Relaxed crystal structures

CaH2 (P63/mmc), relaxed in HSE06+D3:
{"group": "P6_3/mmc", "cell": {"a": 3.556, "c": 6.708}, "sites": [["Ca", "2c", "1/3", "2/3", 0.25], ["H", "4f", "1/3", "2/3", 0.5915]]}

Tl2Te (P63/mmc), relaxed in r2SCAN+rVV10:
{"group": "P6_3/mmc", "cell": {"a": 4.4, "c": 13.002}, "sites": [["Te", "2c", "1/3", "2/3", 0.25], ["Tl", "4f", "1/3", "2/3", 0.6017]]}

Tl2O (P63/mmc), relaxed in HSE06+D3:
{"group": "P6_3/mmc", "cell": {"a": 3.402, "c": 13.072}, "sites": [["O", "2c", "1/3", "2/3", 0.25], ["Tl", "4f", "1/3", "2/3", 0.6291]]}

BaH2 (P63/mmc), relaxed in HSE06+D3:
{"group": "P6_3/mmc", "cell": {"a": 4.077, "c": 7.642}, "sites": [["Ba", "2c", "1/3", "2/3", 0.25], ["H", "4f", "1/3", "2/3", 0.5963]]}
